Crystal record: CaSr2Br6 (R-3m)

CaSr2Br6 was built from CaPb2Br6 (R-3m; itself a constructed crystal) by replacing Pb by Sr.

Method
The geometry is from r2SCAN+rVV10 (our DFT code, 500 eV cutoff) under symmetry constraints. Single-point runs followed with the hybrid HSE06 (our DFT code) and the hybrid PBE0 (our DFT code). Values from rVV10 (our DFT code) follow a separate relaxation.

Computing times, on virtual CPUs of a shared AMD EPYC server
Method | k-points | One run
r2SCAN+rVV10 (our DFT code) | 6×6×6 | 50 s on 1 CPU
rVV10 (our DFT code) | 6×6×6 | 33 s on 1 CPU
r2SCAN (VASP) | 6×6×6 | not given
HSE06 (our DFT code) | 4×4×4 | 44 s on 2 CPUs
PBE0 (our DFT code) | 4×4×4 | 58 s on 2 CPUs
One run is the wall time to compute the 9-atom cell from scratch, at fixed geometry with those k-points, plus any analysis of its bands, orbitals and charges, which differs between methods.

The formation energy's elemental references include the Br2 molecule. PBE0 is a global hybrid on PBE. PBE0 typically makes a semiconductor's gap 0.5 eV too wide.

Structure
{"space_group": "R-3m (No. 166, hexagonal axes)", "abc_angstrom": [4.441, 4.441, 55.404], "angles": [90, 90, 120], "sites": [["Ca", "3a", 0, 0, 0], ["Br", "6c", 0, 0, 0.0807], ["Br", "6c", 0, 0, 0.1943], ["Br", "6c", 0, 0, 0.3072], ["Sr", "6c", 0, 0, 0.4432]]}

Sr has 6 Br at 3.03 Å; Ca has 6 Br at 2.94 Å.

Properties
Property | Method and value
Band gap (eV) | r2SCAN+rVV10 gives 4.97, HSE06 gives 5.56, rVV10 gives 3.90, PBE0 gives 6.26
Formation energy (eV/atom) | r2SCAN+rVV10 gives −2.541, rVV10 gives −2.369
Volume per atom (Å³) | r2SCAN+rVV10 gives 35.05, rVV10 gives 35.00
Bulk modulus (GPa) | rVV10 gives 17
Harmonic-mean electron mass (m_e) | rVV10 gives 0.319
Harmonic-mean hole mass (m_e) | r2SCAN+rVV10 gives 1.17, rVV10 gives 0.95
Shear modulus (GPa) | rVV10 gives 8

In r2SCAN+rVV10 the gap is direct; the valence edge is mainly Br p; the conduction edge is mainly Sr s, Ca s and Br s. Local-orbital LDA in the program SIESTA disagrees on the harmonic-mean electron mass, giving 0.676 m_e.

Stability
At 0 K, r2SCAN+rVV10 finds no imaginary vibration at the zone centre.